Relaxed structures: LaBiTe

Films of LaBiTe with (100) faces were cut to different thicknesses. Each has the bulk's composition, and bare surfaces. Indices refer to the conventional cell of the ordered crystal (Pnma). The in-plane lattice was held at the bulk's, and all atoms relaxed.

LaBiTe (Pnma), relaxed in PBEsol:
{"group": "Pnma", "cell": {"a": 8.0, "b": 4.401, "c": 10.796}, "sites": [["Bi", "4c", 0.1144, 0.25, 0.5458], ["La", "4c", 0.211, 0.25, 0.846], ["Te", "4c", 0.0899, 0.25, 0.162]]}

LaBiTe (Pnma), relaxed in r2SCAN+SOC:
{"group": "Pnma", "cell": {"a": 8.174, "b": 4.478, "c": 10.923}, "sites": [["Bi", "4c", 0.1122, 0.25, 0.5446], ["La", "4c", 0.214, 0.25, 0.8446], ["Te", "4c", 0.084, 0.25, 0.1606]]}

The (100) surface of LaBiTe (Pnma), 4.0 Å film, relaxed in r2SCAN:
6
Lattice="4.4606 0 0 0 10.9803 0 0 0 15.5588" pbc="T T F"
Bi 1.115 10.283 6.428
Te 1.115 3.896 6.74
La 3.345 1.7 7.61
La 1.115 7.19 7.948
Te 3.345 9.386 8.819
Bi 3.345 4.792 9.131

The (100) surface of LaBiTe (Pnma), 4.0 Å film, relaxed in PBEsol:
6
Lattice="4.4011 0 0 0 10.7964 0 0 0 15.5588" pbc="T T F"
Bi 1.1 10.124 6.441
Te 1.1 3.829 6.798
La 3.301 1.659 7.678
La 1.1 7.057 7.881
Te 3.301 9.228 8.761
Bi 3.301 4.726 9.118

The (100) surface of LaBiTe (Pnma), 4.0 Å film, relaxed in r2SCAN+SOC:
6
Lattice="4.4782 0 0 0 10.9221 0 0 0 15.5588" pbc="T T F"
Bi 1.12 10.305 6.348
Te 1.12 3.854 6.761
La 3.359 1.636 7.602
La 1.12 7.097 7.957
Te 3.359 9.315 8.798
Bi 3.359 4.844 9.211

The (100) surface of LaBiTe (Pnma), 8.0 Å film, relaxed in r2SCAN:
12
Lattice="4.4606 0 0 0 10.9803 0 0 0 19.5593" pbc="T T F"
Bi 1.115 10.359 6.5
Te 1.115 3.724 6.578
La 1.115 7.283 7.72
La 3.345 1.705 7.867
Bi 3.345 4.995 8.789
Te 3.345 9.278 9.07
Te 1.115 1.703 10.489
Bi 1.115 5.985 10.77
La 1.115 9.275 11.693
La 3.345 3.698 11.839
Te 3.345 7.256 12.982
Bi 3.345 0.621 13.059

The (100) surface of LaBiTe (Pnma), 8.0 Å film, relaxed in PBEsol:
12
Lattice="4.4011 0 0 0 10.7964 0 0 0 19.5593" pbc="T T F"
Bi 1.1 10.18 6.615
Te 1.1 3.613 6.668
La 1.1 7.076 7.684
La 3.301 1.634 7.995
Bi 3.301 4.872 8.807
Te 3.301 9.071 9.028
Te 1.1 1.725 10.532
Bi 1.1 5.924 10.753
La 1.1 9.163 11.564
La 3.301 3.72 11.875
Bi 3.301 0.617 12.944
Te 3.301 7.184 12.891

The (100) surface of LaBiTe (Pnma), 8.0 Å film, relaxed in r2SCAN+SOC:
12
Lattice="4.4782 0 0 0 10.9221 0 0 0 19.5593" pbc="T T F"
Bi 1.12 10.328 6.368
Te 1.12 3.678 6.564
La 3.359 1.632 7.813
La 1.12 7.342 7.801
Bi 3.359 4.976 8.751
Te 3.359 9.263 9.186
Te 1.12 1.66 10.373
Bi 1.12 5.947 10.808
La 1.12 9.291 11.746
La 3.359 3.58 11.758
Te 3.359 7.244 12.995
Bi 3.359 0.594 13.191

The (100) surface of LaBiTe (Pnma), 12.0 Å film, relaxed in r2SCAN:
18
Lattice="4.4606 0 0 0 10.9803 0 0 0 23.5597" pbc="T T F"
Bi 1.115 10.379 6.476
Te 1.115 3.863 6.56
La 1.115 7.234 7.617
La 3.345 1.722 7.877
Bi 3.345 4.976 8.777
Te 3.345 9.232 8.983
Te 1.115 1.732 10.354
Bi 1.115 5.958 10.691
La 1.115 9.215 11.576
La 3.345 3.725 11.984
Bi 3.345 0.467 12.869
Te 3.345 7.222 13.206
Te 1.115 3.742 14.576
Bi 1.115 10.466 14.783
La 1.115 7.212 15.683
La 3.345 1.744 15.942
Te 3.345 9.353 17
Bi 3.345 4.889 17.084

The (100) surface of LaBiTe (Pnma), 12.0 Å film, relaxed in PBEsol:
18
Lattice="4.4011 0 0 0 10.7964 0 0 0 23.5597" pbc="T T F"
Bi 1.1 10.212 6.606
Te 1.1 3.76 6.675
La 1.1 7.088 7.659
La 3.301 1.664 7.993
Bi 3.301 4.877 8.828
Te 3.301 9.068 9.011
Te 1.1 1.738 10.416
Bi 1.1 5.889 10.734
La 1.1 9.104 11.543
La 3.301 3.706 12.016
Bi 3.301 0.49 12.826
Te 3.301 7.137 13.143
Te 1.1 3.669 14.549
Bi 1.1 10.275 14.732
La 1.1 7.062 15.567
La 3.301 1.69 15.901
Te 3.301 9.158 16.884
Bi 3.301 4.814 16.954

The (100) surface of LaBiTe (Pnma), 12.0 Å film, relaxed in r2SCAN+SOC:
18
Lattice="4.4782 0 0 0 10.9221 0 0 0 23.5597" pbc="T T F"
Te 1.12 3.822 6.53
Bi 1.12 10.348 6.451
La 1.12 7.197 7.637
La 3.359 1.699 7.862
Bi 3.359 4.943 8.762
Te 3.359 9.177 9.036
Te 1.12 1.728 10.332
Bi 1.12 5.929 10.689
La 1.12 9.179 11.582
La 3.359 3.718 11.978
Bi 3.359 0.468 12.871
Te 3.359 7.189 13.228
Te 1.12 3.716 14.524
Bi 1.12 10.404 14.798
La 1.12 7.16 15.698
La 3.359 1.736 15.923
Te 3.359 9.283 17.029
Bi 3.359 4.887 17.108

The (100) surface of LaBiTe (Pnma), 16.0 Å film, relaxed in r2SCAN:
24
Lattice="4.4606 0 0 0 10.9803 0 0 0 27.5602" pbc="T T F"
Bi 1.115 10.341 6.439
Te 1.115 3.797 6.522
La 1.115 7.17 7.553
La 3.345 1.679 7.86
Bi 3.345 4.934 8.745
Te 3.345 9.179 8.912
Te 1.115 1.677 10.355
Bi 1.115 5.946 10.634
La 1.115 9.208 11.492
La 3.345 3.731 11.988
Bi 3.345 0.464 12.852
Te 3.345 7.264 13.133
Te 1.115 3.716 14.427
Bi 1.115 10.516 14.709
La 1.115 7.249 15.572
La 3.345 1.773 16.068
Bi 3.345 5.034 16.926
Te 3.345 9.303 17.205
Te 1.115 1.802 18.648
Bi 1.115 6.046 18.816
La 1.115 9.302 19.7
La 3.345 3.81 20.007
Te 3.345 7.183 21.038
Bi 3.345 0.639 21.121

The (100) surface of LaBiTe (Pnma), 16.0 Å film, relaxed in PBEsol:
24
Lattice="4.4011 0 0 0 10.7964 0 0 0 27.5602" pbc="T T F"
Bi 1.1 10.159 6.629
Te 1.1 3.673 6.685
La 1.1 7.012 7.638
La 3.301 1.604 8.03
Bi 3.301 4.824 8.834
Te 3.301 9.008 8.988
Te 1.1 1.687 10.467
Bi 1.1 5.866 10.717
La 1.1 9.087 11.506
La 3.301 3.704 12.052
Bi 3.301 0.476 12.85
Te 3.301 7.164 13.105
Te 1.1 3.632 14.455
Bi 1.1 10.32 14.71
La 1.1 7.093 15.508
La 3.301 1.71 16.054
Bi 3.301 4.931 16.843
Te 3.301 9.11 17.093
Te 1.1 1.788 18.572
Bi 1.1 5.972 18.727
La 1.1 9.193 19.531
La 3.301 3.784 19.922
Bi 3.301 0.638 20.931
Te 3.301 7.123 20.875

The (100) surface of LaBiTe (Pnma), 16.0 Å film, relaxed in r2SCAN+SOC:
24
Lattice="4.4782 0 0 0 10.9221 0 0 0 27.5602" pbc="T T F"
Bi 1.12 10.314 6.39
Te 1.12 3.754 6.495
La 1.12 7.144 7.574
La 3.359 1.651 7.844
Bi 3.359 4.903 8.724
Te 3.359 9.137 8.97
Te 1.12 1.68 10.33
Bi 1.12 5.915 10.629
La 1.12 9.174 11.497
La 3.359 3.723 11.979
Bi 3.359 0.468 12.846
Te 3.359 7.231 13.149
Te 1.12 3.691 14.411
Bi 1.12 10.454 14.714
La 1.12 7.199 15.581
La 3.359 1.748 16.063
Bi 3.359 5.007 16.931
Te 3.359 9.242 17.23
Te 1.12 1.785 18.59
Bi 1.12 6.019 18.836
La 1.12 9.271 19.717
La 3.359 3.778 19.986
Te 3.359 7.168 21.065
Bi 3.359 0.608 21.17
